Relaxed structures: Im-3m Na(110) on Fm-3m TaN(100)

3 cells of Na(110) on 4 of TaN(100), with [1-10] along [011]; the film is strained by +4.9% and −1.1% in the plane and −0.4% along its normal. The learned potential PET-MAD placed the film on the substrate, for up to three pairs of terminations. DFT then relaxed up to 6 Å on each side of the interface, with the rest of the substrate held and the rest of the film rigid, and the same atoms of each slab alone.

The interface (N24Na12Ta24), relaxed in r2SCAN+rVV10:
60
Lattice="-6.2063 0 0 -3.1032 -6.2063 0 0 0 35.84" pbc="T T F"
N -6.484 -3.204 6.531
N -3.381 -3.204 6.531
N -3.381 -0.101 6.531
N -0.277 -0.101 6.531
Ta -8.037 -4.759 6.893
Ta -4.934 -4.759 6.893
Ta -4.934 -1.655 6.893
Ta -1.831 -1.655 6.893
Ta -6.444 -3.182 8.818
Ta -3.341 -3.182 8.818
Ta -3.341 -0.079 8.818
Ta -0.238 -0.079 8.818
N -7.995 -4.73 9.069
N -4.892 -4.73 9.069
N -4.892 -1.627 9.069
N -1.789 -1.627 9.069
N -6.507 -3.196 11.073
N -3.404 -3.196 11.073
N -3.404 -0.093 11.073
N -0.301 -0.093 11.073
Ta -8.05 -4.745 11.284
Ta -4.947 -4.745 11.284
Ta -4.947 -1.641 11.284
Ta -1.844 -1.641 11.284
Ta -6.232 -2.928 13.238
Ta -6.231 -6.078 13.252
Ta -3.111 -6.071 13.258
Ta -3.111 -2.951 13.258
N -7.78 -4.513 13.529
N -4.689 -4.512 13.501
N -4.681 -1.418 13.583
N -1.578 -1.406 13.582
N -6.282 -6.187 15.526
N -6.279 -2.958 15.528
N -3.196 -6.055 15.582
N -3.195 -3.072 15.589
Ta -7.745 -4.573 15.732
Ta -4.873 -4.574 15.684
Ta -4.734 -1.458 15.799
Ta -1.624 -1.478 15.797
Ta -6.324 -6.19 17.733
Ta -3.115 -6.194 17.739
Ta -6.334 -2.926 17.734
Ta -3.129 -2.915 17.738
N -4.7 -4.55 17.783
N -7.839 -4.553 17.957
N -4.719 -1.511 18.195
N -1.611 -1.391 18.191
Na -7.826 -4.575 20.468
Na -4.731 -2.268 20.631
Na -1.625 -0.689 20.625
Na -5.108 -4.593 23.427
Na -2.009 -2.556 23.571
Na -5.107 -0.423 23.572
Na -8.281 -4.601 26.541
Na -5.178 -2.532 26.541
Na -2.075 -0.463 26.541
Na -5.178 -4.597 29.485
Na -2.075 -2.528 29.485
Na -5.178 -0.459 29.485

The strained slab of Im-3m Na(110) alone (Na12), relaxed in r2SCAN+rVV10:
12
Lattice="-6.2063 0 0 -3.1032 -6.2063 0 0 0 22.4" pbc="T T F"
Na -8.28 -4.686 6.81
Na -5.178 -2.616 6.81
Na -2.067 -0.549 6.803
Na -5.2 -4.694 9.703
Na -2.089 -2.623 9.707
Na -5.197 -0.554 9.708
Na -8.304 -4.693 12.653
Na -5.2 -2.625 12.653
Na -2.097 -0.556 12.653
Na -5.2 -4.689 15.598
Na -2.097 -2.621 15.598
Na -5.2 -0.552 15.598
